Relaxed structures from a DFT study of these cases:
- MoO2Cl2 adsorbed on a full inhibitor layer of trimethoxy(propyl)silane (bound by Si(nPr)(OMe)3 → SiC6H15O3* + ½ H2; 1.9 per nm²) on bare Ru(0001)
- the reaction MoO2Cl2 → MoOCl2* + O* at a full inhibitor layer of trimethoxy(propyl)silane (bound by Si(nPr)(OMe)3 → SiC6H15O3* + ½ H2; 1.9 per nm²) on bare Ru(0001)
- the reaction MoO2Cl2 → MoO2Cl* + Cl* at a full inhibitor layer of trimethoxy(propyl)silane (bound by Si(nPr)(OMe)3 → SiC6H15O3* + ½ H2; 1.9 per nm²) on bare Ru(0001)
- the reaction MoO2Cl2 → MoO2Cl2* (between the inhibitors) at a full inhibitor layer of trimethoxy(propyl)silane (bound by Si(nPr)(OMe)3 → SiC6H15O3* + ½ H2; 1.9 per nm²) on bare Ru(0001)
- the reaction [C6H15O3Si]* + MoO2Cl2 → Cl* + [C6H15O3Si]MoO2Cl* at a full inhibitor layer of trimethoxy(propyl)silane (bound by Si(nPr)(OMe)3 → SiC6H15O3* + ½ H2; 1.9 per nm²) on bare Ru(0001)
- MoO2Cl2 adsorbed on a full inhibitor layer of trimethoxy(propyl)silane (bound by Si(nPr)(OMe)3 → SiC6H15O3* + ½ H2; 1.9 per nm²), less one molecule per cell, on bare Ru(0001)
- the reaction MoO2Cl2 → MoO2Cl* + Cl* at a full inhibitor layer of trimethoxy(propyl)silane (bound by Si(nPr)(OMe)3 → SiC6H15O3* + ½ H2; 1.9 per nm²), less one molecule per cell, on bare Ru(0001)

They can include metastable forms and reference structures, such as a clean host or a free molecule. Learned potentials proposed many of the starting structures, and made any amorphous part.

A slab (C18H45O9Ru100Si3), relaxed in r2SCAN+rVV10 with the first 50 atoms held:
175
Lattice="13.485 0 0 -6.7425 11.6784 0 0 0 27.5" pbc="T T F"
Ru 0 1.557 6
Ru 2.697 1.557 6
Ru 5.394 1.557 6
Ru 8.091 1.557 6
Ru 10.788 1.557 6
Ru -1.349 3.893 6
Ru 1.348 3.893 6
Ru 4.045 3.893 6
Ru 6.742 3.893 6
Ru 9.439 3.893 6
Ru -2.697 6.229 6
Ru 0 6.229 6
Ru 2.697 6.229 6
Ru 5.394 6.229 6
Ru 8.091 6.229 6
Ru -4.046 8.564 6
Ru -1.349 8.564 6
Ru 1.348 8.564 6
Ru 4.045 8.564 6
Ru 6.742 8.564 6
Ru -5.394 10.9 6
Ru -2.697 10.9 6
Ru 0 10.9 6
Ru 2.697 10.9 6
Ru 5.394 10.9 6
Ru 1.348 0.779 8.126
Ru 4.045 0.779 8.126
Ru 6.742 0.779 8.126
Ru 9.439 0.779 8.126
Ru 12.136 0.779 8.126
Ru 0 3.114 8.126
Ru 2.697 3.114 8.126
Ru 5.394 3.114 8.126
Ru 8.091 3.114 8.126
Ru 10.788 3.114 8.126
Ru -1.349 5.45 8.126
Ru 1.348 5.45 8.126
Ru 4.045 5.45 8.126
Ru 6.742 5.45 8.126
Ru 9.439 5.45 8.126
Ru -2.697 7.786 8.126
Ru 0 7.786 8.126
Ru 2.697 7.786 8.126
Ru 5.394 7.786 8.126
Ru 8.091 7.786 8.126
Ru -4.046 10.121 8.126
Ru -1.349 10.121 8.126
Ru 1.348 10.121 8.126
Ru 4.045 10.121 8.126
Ru 6.742 10.121 8.126
Ru 8.09 1.546 10.25
Ru 10.788 1.542 10.243
Ru 0 1.557 10.249
Ru 2.688 1.558 10.243
Ru 4.044 3.893 10.245
Ru -2.694 6.222 10.248
Ru 5.393 6.229 10.248
Ru -1.345 8.574 10.243
Ru 4.045 8.563 10.25
Ru -2.696 10.9 10.245
Ru 2.7 10.894 10.235
Ru 5.39 1.563 10.25
Ru -1.338 3.9 10.261
Ru 1.349 3.899 10.264
Ru 6.745 3.891 10.272
Ru 9.437 3.902 10.251
Ru -0.001 6.229 10.255
Ru 2.698 6.233 10.254
Ru 8.093 6.236 10.254
Ru -4.056 8.568 10.265
Ru 1.346 8.566 10.26
Ru 6.748 8.563 10.252
Ru -5.391 10.898 10.266
Ru 0.002 10.901 10.267
Ru 5.394 10.905 10.258
Ru 1.357 0.796 12.284
Ru 4.012 0.803 12.281
Ru 6.667 0.776 12.335
Ru 9.459 0.823 12.341
Ru 12.138 0.759 12.274
Ru 0.016 3.09 12.335
Ru 2.733 3.092 12.289
Ru 5.354 3.136 12.297
Ru 8.106 3.09 12.325
Ru 10.801 3.108 12.279
Ru 4.058 5.444 12.289
Ru 6.729 5.43 12.312
Ru 9.426 5.441 12.281
Ru 1.38 5.478 12.337
Ru -2.68 7.787 12.284
Ru 0.006 7.823 12.282
Ru 2.726 7.8 12.287
Ru 5.348 7.779 12.279
Ru -4.021 10.133 12.341
Ru -1.345 10.11 12.276
Ru 1.365 10.118 12.344
Ru 4.045 10.128 12.284
Ru 6.713 10.133 12.344
Ru -1.364 5.484 12.356
Ru 8.072 7.74 12.361
C 9.099 1.77 14.238
H 8.274 2.571 14.242
H 10.968 2.95 14.364
H 6.778 5.652 14.427
H -2.484 7.604 14.422
C -1.54 5.637 14.525
C 8.024 7.44 14.533
O -0.037 3.187 14.589
O 1.31 5.524 14.602
O -4.064 9.956 14.58
O 6.76 10.063 14.641
O 1.65 10.486 14.641
O 6.535 0.694 14.684
H -0.034 1.161 14.835
H -2.434 5.059 14.781
H 8.959 6.928 14.8
H 5.89 7.12 14.812
H 4.79 9.438 14.83
H 2.928 6.741 14.892
H -0.794 7.637 14.863
H -2.216 10.766 14.91
Si 8.139 0.417 15.018
H 4.819 1.777 14.954
C 10.268 2.373 15.016
C 6.842 6.607 15.016
C -1.713 7.063 15.031
H 1.308 8.516 15.038
Si -0.075 4.767 15.134
Si 8.075 9.147 15.13
H 6.297 2.684 15.294
C 5.515 10.08 15.347
H 5.133 11.105 15.337
H 3.166 0.126 15.378
H 10.91 1.569 15.395
C 5.812 1.707 15.402
C 0.321 2.047 15.371
H 3.184 5.051 15.359
C 2.462 5.874 15.371
C -3.205 10.776 15.376
H 1.41 1.977 15.46
C 1.057 9.479 15.483
H -0.03 9.594 15.5
H 9.27 4.151 15.698
C 9.816 3.307 16.133
H -0.148 2.108 16.356
H 2.167 6.122 16.393
H 5.654 9.733 16.374
H -3.148 10.382 16.392
H 5.757 1.427 16.456
C 6.898 6.181 16.484
C -2.153 7.185 16.49
H 1.455 9.55 16.497
O 8.218 0.435 16.67
H 10.659 3.708 16.702
H 6.05 5.537 16.735
H 7.816 5.625 16.69
H -3.098 6.659 16.654
H 9.134 2.795 16.816
O 0.011 4.696 16.776
H -2.303 8.23 16.775
O 8.091 9.287 16.775
H 3.183 10.932 16.9
H -5.832 11.334 16.858
H 1.844 3.729 17.106
H 6.887 7.051 17.143
H -1.409 6.743 17.155
C 9.353 0.036 17.413
C -5.6 10.482 17.508
H 10.02 0.885 17.594
C 0.993 4.157 17.644
H -4.705 10.721 18.087
H 7.053 10.342 18.203
H 0.542 3.375 18.259
H 1.363 4.945 18.305
H 2.277 11.324 18.377

A slab (C18Cl2H45MoO11Ru100Si3), relaxed in r2SCAN+rVV10 with the first 50 atoms held:
180
Lattice="13.485 0 0 -6.7425 11.6784 0 0 0 27.5" pbc="T T F"
Ru 0 1.557 6
Ru 2.697 1.557 6
Ru 5.394 1.557 6
Ru 8.091 1.557 6
Ru 10.788 1.557 6
Ru -1.349 3.893 6
Ru 1.348 3.893 6
Ru 4.045 3.893 6
Ru 6.742 3.893 6
Ru 9.439 3.893 6
Ru -2.697 6.229 6
Ru 0 6.229 6
Ru 2.697 6.229 6
Ru 5.394 6.229 6
Ru 8.091 6.229 6
Ru -4.046 8.564 6
Ru -1.349 8.564 6
Ru 1.348 8.564 6
Ru 4.045 8.564 6
Ru 6.742 8.564 6
Ru -5.394 10.9 6
Ru -2.697 10.9 6
Ru 0 10.9 6
Ru 2.697 10.9 6
Ru 5.394 10.9 6
Ru 1.348 0.779 8.126
Ru 4.045 0.779 8.126
Ru 6.742 0.779 8.126
Ru 9.439 0.779 8.126
Ru 12.136 0.779 8.126
Ru 0 3.114 8.126
Ru 2.697 3.114 8.126
Ru 5.394 3.114 8.126
Ru 8.091 3.114 8.126
Ru 10.788 3.114 8.126
Ru -1.349 5.45 8.126
Ru 1.348 5.45 8.126
Ru 4.045 5.45 8.126
Ru 6.742 5.45 8.126
Ru 9.439 5.45 8.126
Ru -2.697 7.786 8.126
Ru 0 7.786 8.126
Ru 2.697 7.786 8.126
Ru 5.394 7.786 8.126
Ru 8.091 7.786 8.126
Ru -4.046 10.121 8.126
Ru -1.349 10.121 8.126
Ru 1.348 10.121 8.126
Ru 4.045 10.121 8.126
Ru 6.742 10.121 8.126
Ru 2.693 1.547 10.191
Ru 8.099 1.546 10.226
Ru 10.795 1.542 10.24
Ru -2.689 6.222 10.243
Ru -1.337 8.568 10.235
Ru 4.048 8.567 10.238
Ru 2.701 10.896 10.235
Ru 0.013 1.556 10.252
Ru 5.387 1.572 10.28
Ru -1.347 3.902 10.257
Ru 1.354 3.903 10.267
Ru 4.033 3.886 10.268
Ru 6.732 3.895 10.29
Ru 9.434 3.894 10.25
Ru 0 6.232 10.253
Ru 2.694 6.225 10.276
Ru 5.389 6.223 10.257
Ru 8.094 6.237 10.256
Ru -4.051 8.561 10.266
Ru 1.344 8.57 10.263
Ru 6.748 8.561 10.254
Ru -5.392 10.899 10.278
Ru -2.69 10.901 10.261
Ru 0.005 10.896 10.258
Ru 5.396 10.903 10.253
Ru 4.105 0.716 12.337
Ru 6.704 0.738 12.277
Ru 1.31 0.76 12.328
Ru 9.458 0.816 12.345
Ru 12.167 0.762 12.266
Ru -0.028 3.132 12.337
Ru 8.109 3.073 12.293
Ru 10.788 3.102 12.276
Ru 9.435 5.442 12.271
Ru -1.366 5.478 12.345
Ru 1.334 5.497 12.335
Ru 6.771 5.465 12.305
Ru 8.088 7.749 12.346
Ru -2.666 7.785 12.277
Ru 0.015 7.808 12.286
Ru 2.702 7.813 12.28
Ru 5.365 7.811 12.273
Ru -4.017 10.09 12.34
Ru -1.33 10.146 12.284
Ru 4.053 10.137 12.272
Ru 6.721 10.136 12.34
Ru 2.644 3.105 12.395
Ru 4.031 5.544 12.366
Ru 1.363 10.138 12.35
Ru 5.477 3.092 12.452
O 2.733 1.452 13.599
C 9.037 1.605 14.318
H 8.087 2.194 14.327
H 10.679 3.114 14.298
H 6.809 5.654 14.338
Mo 3.747 3.81 14.363
H -2.473 7.683 14.354
C -1.674 5.645 14.478
O 4.028 5.55 14.471
C 8.014 7.47 14.516
O -0.217 3.146 14.571
H 5.864 7.14 14.591
O -4.069 9.96 14.609
O 6.75 10.075 14.59
O 1.771 10.336 14.578
H -2.646 5.185 14.705
H -0.623 1.149 14.784
Cl 5.727 2.621 14.834
H 8.93 6.941 14.816
H -0.765 7.597 14.751
H 2.748 8.541 14.807
H 4.87 10.859 14.774
C 6.798 6.64 14.895
C -1.722 7.092 14.95
C 10.089 2.477 15.011
H -2.47 11.195 14.957
Si 8.044 9.178 15.136
O 1.105 5.376 15.161
H 1.006 8.523 15.157
H 1.011 1.644 15.295
C -0.042 1.92 15.297
Si -0.37 4.648 15.281
C 1.923 9.097 15.273
Si 8.641 0.132 15.357
C 5.545 10.233 15.359
H 10.855 1.855 15.478
H 8.816 4.149 15.482
H 5.068 9.265 15.536
C -3.398 10.916 15.459
H 2.736 0.129 15.599
H 2.519 6.663 15.872
C 9.454 3.435 16.014
O 7.251 0.393 16.174
C 1.649 6.132 16.247
H -0.54 10.279 16.162
H -0.404 2.038 16.32
H 2.149 9.267 16.328
H 5.778 10.715 16.308
C 6.666 6.233 16.363
C -2.124 7.298 16.41
H -3.182 10.45 16.42
Cl 2.981 3.032 16.499
H 5.835 5.539 16.499
O 3.084 11.479 16.451
H 10.204 3.985 16.587
H -3.052 6.764 16.627
H 0.913 6.842 16.637
H -2.274 8.359 16.63
H 8.807 2.889 16.708
H 7.581 5.749 16.716
O 7.918 9.459 16.747
O -0.792 4.422 16.844
C -0.225 11.069 16.852
H 1.973 5.463 17.044
H 6.483 7.114 16.985
H -1.365 6.905 17.089
H -1.114 11.537 17.28
C 9.977 0.411 17.719
H 10.686 1.244 17.664
H 8.712 7.758 17.651
H 0.363 10.62 17.662
H 0.827 3.516 17.809
C -4.995 8.806 17.86
C -0.136 3.983 18.021
H 9.024 0.792 18.1
H -4.071 9.307 18.163
H 3.623 11.345 18.417
H -0.782 3.264 18.532
H 0.021 4.837 18.687
H 7.782 8.855 18.69

A slab (C18Cl2H45MoO11Ru100Si3), relaxed in r2SCAN+rVV10 with the first 50 atoms held:
180
Lattice="13.485 0 0 -6.7425 11.6784 0 0 0 27.5" pbc="T T F"
Ru 0 1.557 6
Ru 2.697 1.557 6
Ru 5.394 1.557 6
Ru 8.091 1.557 6
Ru 10.788 1.557 6
Ru -1.349 3.893 6
Ru 1.348 3.893 6
Ru 4.045 3.893 6
Ru 6.742 3.893 6
Ru 9.439 3.893 6
Ru -2.697 6.229 6
Ru 0 6.229 6
Ru 2.697 6.229 6
Ru 5.394 6.229 6
Ru 8.091 6.229 6
Ru -4.046 8.564 6
Ru -1.349 8.564 6
Ru 1.348 8.564 6
Ru 4.045 8.564 6
Ru 6.742 8.564 6
Ru -5.394 10.9 6
Ru -2.697 10.9 6
Ru 0 10.9 6
Ru 2.697 10.9 6
Ru 5.394 10.9 6
Ru 1.348 0.779 8.126
Ru 4.045 0.779 8.126
Ru 6.742 0.779 8.126
Ru 9.439 0.779 8.126
Ru 12.136 0.779 8.126
Ru 0 3.114 8.126
Ru 2.697 3.114 8.126
Ru 5.394 3.114 8.126
Ru 8.091 3.114 8.126
Ru 10.788 3.114 8.126
Ru -1.349 5.45 8.126
Ru 1.348 5.45 8.126
Ru 4.045 5.45 8.126
Ru 6.742 5.45 8.126
Ru 9.439 5.45 8.126
Ru -2.697 7.786 8.126
Ru 0 7.786 8.126
Ru 2.697 7.786 8.126
Ru 5.394 7.786 8.126
Ru 8.091 7.786 8.126
Ru -4.046 10.121 8.126
Ru -1.349 10.121 8.126
Ru 1.348 10.121 8.126
Ru 4.045 10.121 8.126
Ru 6.742 10.121 8.126
Ru 2.693 1.548 10.19
Ru 8.1 1.545 10.228
Ru 10.793 1.539 10.246
Ru -2.688 6.222 10.241
Ru -1.338 8.571 10.233
Ru 4.044 8.565 10.243
Ru 2.704 10.897 10.246
Ru 0.013 1.555 10.259
Ru 5.389 1.563 10.267
Ru -1.343 3.902 10.258
Ru 1.353 3.906 10.27
Ru 4.032 3.891 10.265
Ru 6.741 3.897 10.277
Ru 9.44 3.892 10.251
Ru 0 6.232 10.259
Ru 2.695 6.227 10.281
Ru 5.388 6.226 10.257
Ru 8.096 6.238 10.252
Ru -4.051 8.562 10.261
Ru 1.353 8.57 10.264
Ru 6.746 8.564 10.252
Ru -5.394 10.904 10.277
Ru -2.69 10.9 10.254
Ru 0.006 10.894 10.255
Ru 5.395 10.905 10.259
Ru 4.085 0.728 12.323
Ru 6.703 0.739 12.275
Ru 1.323 0.773 12.337
Ru 12.162 0.76 12.274
Ru -0.023 3.121 12.34
Ru 8.118 3.094 12.283
Ru 10.793 3.094 12.277
Ru 9.434 5.438 12.269
Ru -1.384 5.477 12.341
Ru 6.773 5.468 12.302
Ru 8.086 7.748 12.333
Ru -2.665 7.787 12.278
Ru 0.015 7.808 12.277
Ru 2.706 7.821 12.29
Ru 5.363 7.814 12.272
Ru -4.018 10.096 12.334
Ru -1.347 10.149 12.272
Ru 1.359 10.135 12.348
Ru 4.049 10.125 12.288
Ru 6.723 10.138 12.343
Ru 9.444 0.81 12.358
Ru 2.642 3.103 12.383
Ru 5.498 3.082 12.404
Ru 1.328 5.5 12.362
Ru 4.043 5.534 12.369
O 2.764 1.493 13.645
H 10.764 2.995 14.287
Mo 3.858 3.737 14.311
H 6.761 5.665 14.295
H -2.637 7.592 14.346
C 9.134 1.519 14.396
H 8.299 2.256 14.435
O 4.107 5.481 14.464
C -1.739 5.591 14.472
C 8.045 7.438 14.486
O -0.158 3.18 14.591
O -4.044 9.967 14.584
O 6.789 10.038 14.604
O 1.315 10.431 14.617
Cl 5.814 2.421 14.723
H -2.646 5.022 14.716
H 5.897 7.146 14.741
O 1.138 5.49 14.793
H 8.959 6.901 14.763
H 0.609 8.55 14.83
H 4.76 9.648 14.767
H -0.017 1.155 14.85
C 6.844 6.613 14.913
H -0.972 7.563 14.869
H -2.401 11.157 14.901
C 10.355 2.216 14.987
C -1.908 7.016 14.983
H -0.627 9.82 15.015
H 11.17 1.502 15.106
H 2.316 7.139 15.128
Si 8.1 9.136 15.119
Si -0.294 4.733 15.179
C 0.402 9.532 15.251
C 5.565 10.119 15.346
Si 8.572 0.113 15.445
C 0.186 2.06 15.429
C -3.31 10.876 15.433
H 5.314 11.165 15.508
H 2.854 0.103 15.618
H 1.244 2.095 15.685
C 1.755 6.408 15.714
H 9.259 3.666 16.157
H -0.43 2.081 16.331
C 10.081 2.956 16.292
C 6.884 6.086 16.347
H 0.994 6.912 16.314
H 0.538 9.521 16.334
H 5.67 9.602 16.302
O 7.267 0.344 16.412
H 2.442 5.864 16.362
C -2.414 7.151 16.42
H -3.061 10.372 16.368
O 3.096 11.359 16.401
H 7.771 5.465 16.496
Cl 3.281 3.208 16.594
H 10.952 3.512 16.644
H 6 5.482 16.562
H -3.327 6.571 16.575
H -2.636 8.191 16.666
O -0.474 4.678 16.793
O 8.09 9.234 16.757
H 3.042 9.315 16.778
H -5.906 11.26 16.94
H 9.793 2.246 17.071
H 7.331 2.305 17.114
H -1.668 6.774 17.122
H 6.936 6.915 17.056
C 3.03 10.274 17.31
C 7.15 1.286 17.465
C -5.616 10.395 17.546
H 1.271 3.995 17.712
H 6.131 1.234 17.85
H 2.126 10.322 17.928
C 0.276 4.367 17.954
H 3.9 10.322 17.966
H -4.708 10.648 18.095
H 7.854 1.06 18.274
H 7.07 10.189 18.263
H -0.264 3.611 18.529
H 0.367 5.267 18.568

A slab (C18Cl2H45MoO11Ru100Si3), relaxed in r2SCAN+rVV10 with the first 50 atoms held:
180
Lattice="13.485 0 0 -6.7425 11.6784 0 0 0 27.5" pbc="T T F"
Ru 0 1.557 6
Ru 2.697 1.557 6
Ru 5.394 1.557 6
Ru 8.091 1.557 6
Ru 10.788 1.557 6
Ru -1.349 3.893 6
Ru 1.348 3.893 6
Ru 4.045 3.893 6
Ru 6.742 3.893 6
Ru 9.439 3.893 6
Ru -2.697 6.229 6
Ru 0 6.229 6
Ru 2.697 6.229 6
Ru 5.394 6.229 6
Ru 8.091 6.229 6
Ru -4.046 8.564 6
Ru -1.349 8.564 6
Ru 1.348 8.564 6
Ru 4.045 8.564 6
Ru 6.742 8.564 6
Ru -5.394 10.9 6
Ru -2.697 10.9 6
Ru 0 10.9 6
Ru 2.697 10.9 6
Ru 5.394 10.9 6
Ru 1.348 0.779 8.126
Ru 4.045 0.779 8.126
Ru 6.742 0.779 8.126
Ru 9.439 0.779 8.126
Ru 12.136 0.779 8.126
Ru 0 3.114 8.126
Ru 2.697 3.114 8.126
Ru 5.394 3.114 8.126
Ru 8.091 3.114 8.126
Ru 10.788 3.114 8.126
Ru -1.349 5.45 8.126
Ru 1.348 5.45 8.126
Ru 4.045 5.45 8.126
Ru 6.742 5.45 8.126
Ru 9.439 5.45 8.126
Ru -2.697 7.786 8.126
Ru 0 7.786 8.126
Ru 2.697 7.786 8.126
Ru 5.394 7.786 8.126
Ru 8.091 7.786 8.126
Ru -4.046 10.121 8.126
Ru -1.349 10.121 8.126
Ru 1.348 10.121 8.126
Ru 4.045 10.121 8.126
Ru 6.742 10.121 8.126
Ru 2.696 1.56 10.248
Ru 5.397 1.555 10.236
Ru 8.083 1.557 10.249
Ru 10.774 1.561 10.249
Ru 6.742 3.894 10.24
Ru -2.686 6.218 10.241
Ru 8.084 6.226 10.219
Ru -4.055 8.574 10.243
Ru -1.347 8.565 10.245
Ru -2.686 10.902 10.237
Ru 5.4 10.895 10.24
Ru -0.001 1.567 10.253
Ru -1.345 3.895 10.252
Ru 1.346 3.9 10.264
Ru 4.039 3.897 10.251
Ru 9.451 3.885 10.25
Ru -0.002 6.22 10.258
Ru 2.701 6.237 10.253
Ru 5.397 6.237 10.26
Ru 1.359 8.567 10.265
Ru 4.058 8.578 10.276
Ru 6.728 8.584 10.27
Ru -5.403 10.884 10.27
Ru 0.008 10.905 10.251
Ru 2.697 10.902 10.284
Ru 1.357 0.803 12.288
Ru 4.031 0.802 12.266
Ru 6.689 0.819 12.34
Ru 9.42 0.83 12.335
Ru 12.14 0.803 12.259
Ru 0.014 3.122 12.344
Ru 2.719 3.098 12.275
Ru 5.369 3.134 12.295
Ru 8.082 3.134 12.267
Ru 10.787 3.111 12.278
Ru 4.064 5.43 12.28
Ru 6.728 5.42 12.27
Ru 9.426 5.416 12.281
Ru 1.394 5.47 12.34
Ru 8.152 7.702 12.302
Ru -2.711 7.793 12.261
Ru 0.015 7.798 12.276
Ru 2.714 7.781 12.278
Ru -1.342 10.112 12.262
Ru 1.326 10.11 12.34
Ru -3.972 10.158 12.341
Ru -1.364 5.484 12.364
Ru 5.372 7.761 12.377
Ru 4.041 10.126 12.375
Ru 6.803 10.051 12.539
Cl 13.354 0.115 14.2
C 8.907 7.316 14.319
H -1.77 7.988 14.318
H 9.221 5.152 14.376
Si 8.083 8.991 14.359
O 4.024 10.172 14.395
C 6.302 0.819 14.485
H 5.148 2.687 14.457
C -1.379 5.836 14.513
H -3.526 7.581 14.508
H 5.561 0.014 14.621
O 9.249 0.919 14.558
O 1.383 5.552 14.598
H -0.098 7.579 14.581
O 5.214 7.788 14.598
O -4.045 9.996 14.618
O 1.199 10.227 14.583
O 0.078 3.233 14.733
H 7.589 5.644 14.675
H 1.798 2.077 14.756
H 5.456 5.759 14.823
H 7.585 3.286 14.872
H -2.34 5.49 14.896
C 8.615 5.944 14.894
H 3.106 6.577 14.919
C -1.125 7.303 14.898
H 2.231 8.478 14.888
H 3.255 0.265 14.961
H 9.97 2.805 14.991
Si 7.879 0.139 15.082
H 11.143 1.468 15.14
C 5.8 2.103 15.153
Si -0.011 4.844 15.15
H 3.231 4.829 15.193
C 10.116 1.77 15.326
C 2.596 5.709 15.333
C 5.485 6.672 15.428
C 1.116 2.534 15.477
C 1.678 9.206 15.48
C -3.862 11.081 15.521
Mo 5.155 9.566 15.615
C 6.881 3.031 15.677
H 6.467 6.768 15.893
O 7.231 9.19 15.866
H 5.116 1.85 15.978
H 6.455 3.968 16.043
H 0.829 8.728 15.96
H -4.8 11.359 16.007
H 0.644 1.772 16.096
H 1.671 3.224 16.113
H 4.746 6.619 16.234
H 2.328 9.633 16.235
H -3.126 10.789 16.277
H 9.886 1.666 16.386
C 8.895 5.741 16.384
H 2.372 5.863 16.391
C -1.314 7.714 16.361
H 7.446 2.572 16.493
H -1.185 8.795 16.47
H 9.909 6.042 16.642
O 8.093 0.145 16.711
H 8.78 4.69 16.657
H -2.329 7.482 16.689
O 0.166 4.891 16.789
O 4.338 8.756 16.856
H 8.208 6.323 17.002
H -0.617 7.206 17.03
H -4.613 8.701 17.031
Cl 5.518 11.437 17.119
C 7.846 9.045 17.166
H -0.643 11.385 17.16
H -0.854 3.207 17.48
H -1.798 4.716 17.47
C -0.802 4.29 17.639
C 0.349 11.423 17.627
H 7.278 8.312 17.739
H -5.671 10.006 17.674
H 0.585 10.434 18.03
H 7.058 0.459 18.452
H -0.512 4.479 18.672

A slab (C18Cl2H45MoO11Ru100Si3, net moment 0.3 μB), relaxed in r2SCAN+rVV10 with the first 50 atoms held:
180
Lattice="13.485 0 0 -6.7425 11.6784 0 0 0 27.5" pbc="T T F"
Ru 0 1.557 6
Ru 2.697 1.557 6
Ru 5.394 1.557 6
Ru 8.091 1.557 6
Ru 10.788 1.557 6
Ru -1.349 3.893 6
Ru 1.348 3.893 6
Ru 4.045 3.893 6
Ru 6.742 3.893 6
Ru 9.439 3.893 6
Ru -2.697 6.229 6
Ru 0 6.229 6
Ru 2.697 6.229 6
Ru 5.394 6.229 6
Ru 8.091 6.229 6
Ru -4.046 8.564 6
Ru -1.349 8.564 6
Ru 1.348 8.564 6
Ru 4.045 8.564 6
Ru 6.742 8.564 6
Ru -5.394 10.9 6
Ru -2.697 10.9 6
Ru 0 10.9 6
Ru 2.697 10.9 6
Ru 5.394 10.9 6
Ru 1.348 0.779 8.126
Ru 4.045 0.779 8.126
Ru 6.742 0.779 8.126
Ru 9.439 0.779 8.126
Ru 12.136 0.779 8.126
Ru 0 3.114 8.126
Ru 2.697 3.114 8.126
Ru 5.394 3.114 8.126
Ru 8.091 3.114 8.126
Ru 10.788 3.114 8.126
Ru -1.349 5.45 8.126
Ru 1.348 5.45 8.126
Ru 4.045 5.45 8.126
Ru 6.742 5.45 8.126
Ru 9.439 5.45 8.126
Ru -2.697 7.786 8.126
Ru 0 7.786 8.126
Ru 2.697 7.786 8.126
Ru 5.394 7.786 8.126
Ru 8.091 7.786 8.126
Ru -4.046 10.121 8.126
Ru -1.349 10.121 8.126
Ru 1.348 10.121 8.126
Ru 4.045 10.121 8.126
Ru 6.742 10.121 8.126
Ru 2.698 1.561 10.245
Ru 5.397 1.554 10.235
Ru 8.083 1.557 10.248
Ru 10.774 1.56 10.249
Ru 6.743 3.894 10.24
Ru 9.452 3.884 10.25
Ru -2.687 6.219 10.241
Ru 8.083 6.225 10.219
Ru -4.054 8.574 10.244
Ru -1.347 8.565 10.245
Ru -2.686 10.902 10.239
Ru 5.397 10.893 10.242
Ru 0 1.568 10.252
Ru -1.346 3.895 10.253
Ru 1.346 3.9 10.264
Ru 4.039 3.898 10.251
Ru -0.001 6.219 10.258
Ru 2.701 6.237 10.254
Ru 5.398 6.236 10.258
Ru 1.358 8.567 10.266
Ru 4.059 8.581 10.278
Ru 6.728 8.582 10.271
Ru -5.402 10.883 10.273
Ru 0.008 10.904 10.251
Ru 2.699 10.901 10.286
Ru 1.356 0.802 12.287
Ru 4.031 0.803 12.266
Ru 6.688 0.817 12.338
Ru 9.419 0.83 12.333
Ru 12.142 0.805 12.259
Ru 0.012 3.124 12.345
Ru 2.719 3.099 12.275
Ru 5.37 3.131 12.295
Ru 8.082 3.133 12.267
Ru 10.788 3.111 12.279
Ru 4.062 5.427 12.277
Ru 6.727 5.419 12.27
Ru 9.427 5.415 12.282
Ru 1.394 5.469 12.341
Ru 8.151 7.702 12.303
Ru -2.713 7.793 12.262
Ru 0.013 7.798 12.278
Ru 2.711 7.782 12.278
Ru -1.342 10.114 12.263
Ru 1.329 10.111 12.34
Ru -3.972 10.157 12.342
Ru -1.364 5.485 12.363
Ru 5.372 7.762 12.377
Ru 4.046 10.123 12.376
Ru 6.803 10.057 12.523
Cl 13.393 0.131 14.183
C 8.914 7.317 14.317
H -1.759 7.996 14.296
H 5.154 2.695 14.441
H 9.255 5.155 14.371
Si 8.072 8.986 14.356
O 4.038 10.204 14.403
C 6.299 0.819 14.482
O 9.232 0.94 14.547
C -1.374 5.844 14.508
H -3.524 7.597 14.511
H 5.557 0.016 14.621
O 1.385 5.556 14.596
H -0.088 7.583 14.571
O 5.145 7.753 14.571
O -4.061 9.998 14.615
O 1.198 10.229 14.583
O 0.076 3.24 14.741
H 7.615 5.627 14.664
H 1.806 2.097 14.775
H 5.481 5.73 14.764
H 7.592 3.285 14.871
H -2.334 5.502 14.897
C 8.636 5.939 14.886
H 3.112 6.575 14.923
C -1.118 7.312 14.883
H 2.259 8.495 14.891
H 3.239 0.264 14.969
H 10.024 2.796 14.973
Si 7.878 0.142 15.08
H 11.143 1.413 15.145
C 5.8 2.108 15.142
H 3.232 4.824 15.184
Si -0.009 4.853 15.152
C 10.127 1.759 15.317
C 2.6 5.706 15.33
C 5.49 6.64 15.377
C 1.111 2.541 15.491
C 1.686 9.211 15.478
C -3.869 11.074 15.527
C 6.882 3.033 15.672
Mo 5.118 9.519 15.652
H 6.482 6.769 15.814
H 0.84 8.716 15.946
O 7.211 9.177 15.853
H 5.107 1.861 15.961
H 6.456 3.971 16.035
H -4.801 11.344 16.027
H 0.637 1.77 16.097
H 1.651 3.23 16.141
H 4.781 6.542 16.205
H 2.32 9.645 16.244
C -1.316 7.734 16.342
H -3.122 10.776 16.27
H 9.884 1.672 16.375
C 8.908 5.737 16.378
H 2.38 5.853 16.389
H -1.171 8.813 16.447
H 7.44 2.572 16.491
H 8.809 4.683 16.648
H 9.914 6.056 16.647
O 8.097 0.152 16.707
H -2.337 7.52 16.66
O 0.165 4.909 16.791
O 4.337 8.69 16.904
H 8.204 6.305 16.989
H -0.633 7.219 17.02
H -4.625 8.712 17.02
Cl 5.477 11.429 17.114
C 7.826 9.031 17.154
H -0.637 11.412 17.181
H -0.848 3.217 17.476
H -1.79 4.727 17.492
C -0.794 4.299 17.645
C 0.364 11.422 17.631
H 7.272 8.279 17.716
H -5.715 9.987 17.672
H 0.59 10.419 18.006
H 7.101 0.438 18.473
H -0.492 4.477 18.677
